Relaxed crystal structures

K2TcCl6 (Fm-3m), relaxed in r2SCAN:
{"group": "Fm-3m", "cell": {"a": 9.852}, "sites": [["K", "8c", 0.25, 0.25, 0.25], ["Tc", "4a", 0, 0, 0], ["Cl", "24e", 0.2397, 0, 0]]}

KTlCl4 (I41/a), relaxed in r2SCAN:
{"group": "I4_1/a", "origin": 2, "cell": {"a": 6.966, "c": 15.215}, "sites": [["Tl", "4a", 0, 0.25, 0.125], ["K", "4b", 0, 0.25, 0.625], ["Cl", "16f", 0.169, 0.0043, 0.2121]]}

KCaCl3 (Pnma), relaxed in r2SCAN:
{"group": "Pnma", "cell": {"a": 7.59, "b": 10.421, "c": 7.228}, "sites": [["Ca", "4b", 0, 0, 0.5], ["K", "4c", 0.0709, 0.25, 0.9762], ["Cl", "4c", 0.4692, 0.25, 0.104], ["Cl", "8d", 0.2994, 0.054, 0.6961]]}

KCl3 (P4/mmm), relaxed in r2SCAN:
{"group": "P4/mmm", "cell": {"a": 4.346, "c": 7.84}, "sites": [["K", "1c", 0.5, 0.5, 0], ["Cl", "1a", 0, 0, 0], ["Cl", "2g", 0, 0, 0.3684]]}

KCl9 (Cmmm), relaxed in r2SCAN:
{"group": "Cmmm", "cell": {"a": 11.626, "b": 10.574, "c": 6.035}, "sites": [["K", "2d", 0, 0, 0.5], ["Cl", "2a", 0, 0, 0], ["Cl", "8p", 0.1819, 0.1877, 0], ["Cl", "8q", 0.3327, 0.0942, 0.5]]}

KCl7 (P21/m), relaxed in r2SCAN:
{"group": "P2_1/m", "cell": {"a": 9.197, "b": 6.023, "c": 10.017, "beta": 119.27}, "sites": [["K", "2e", 0.9116, 0.25, 0.1594], ["Cl", "2e", 0.0856, 0.25, 0.9274], ["Cl", "2e", 0.297, 0.25, 0.2732], ["Cl", "2e", 0.3948, 0.25, 0.5034], ["Cl", "2e", 0.8956, 0.25, 0.6176], ["Cl", "2e", 0.7469, 0.25, 0.3828], ["Cl", "2e", 0.3505, 0.25, 0.8899], ["Cl", "2e", 0.5491, 0.25, 0.8448]]}

KAg4Cl5 (I-4), relaxed in r2SCAN:
{"group": "I-4", "cell": {"a": 9.365, "c": 6.223}, "sites": [["K", "2a", 0, 0, 0], ["Ag", "8g", 0.1496, 0.4208, 0.081], ["Cl", "8g", 0.1427, 0.2026, 0.3179], ["Cl", "2d", 0, 0.5, 0.75]]}

KCu4Cl5 (I-4), relaxed in r2SCAN:
{"group": "I-4", "cell": {"a": 8.882, "c": 5.67}, "sites": [["K", "2a", 0, 0, 0], ["Cu", "8g", 0.1353, 0.4266, 0.0925], ["Cl", "8g", 0.1378, 0.2235, 0.3318], ["Cl", "2d", 0, 0.5, 0.75]]}

KCuCl3 (P21/c), relaxed in r2SCAN:
{"group": "P2_1/c", "cell": {"a": 4.058, "b": 13.796, "c": 8.737, "beta": 97.32}, "sites": [["K", "4e", 0.7821, 0.1697, 0.5575], ["Cu", "4e", 0.2409, 0.0495, 0.1578], ["Cl", "4e", 0.2731, 0.1987, 0.2634], ["Cl", "4e", 0.6772, 0.9916, 0.3215], ["Cl", "4e", 0.8232, 0.0983, 0.9661]]}

KCu4Cl5 (P21), no spin, relaxed in r2SCAN:
{"group": "P2_1", "cell": {"a": 6.745, "b": 6.499, "c": 10.57, "beta": 109.74}, "sites": [["K", "2a", 0.9242, 0.98, 0.2275], ["Cu", "2a", 0.3433, 0.9856, 0.0118], ["Cu", "2a", 0.5599, -0.0297, 0.4264], ["Cu", "2a", 0.1509, 0.9648, 0.6297], ["Cu", "2a", 0.684, 0.991, 0.7763], ["Cl", "2a", 0.3844, 0.3374, 0.0442], ["Cl", "2a", 0.9492, 0.4533, 0.1854], ["Cl", "2a", 0.5567, 0.3214, 0.4069], ["Cl", "2a", 0.1333, 0.2811, 0.5254], ["Cl", "2a", 0.6468, 0.3425, 0.7862]]}

KCl3 (Pm-3n), relaxed in r2SCAN:
{"group": "Pm-3n", "cell": {"a": 5.689}, "sites": [["K", "2a", 0, 0, 0], ["Cl", "6c", 0.25, 0, 0.5]]}
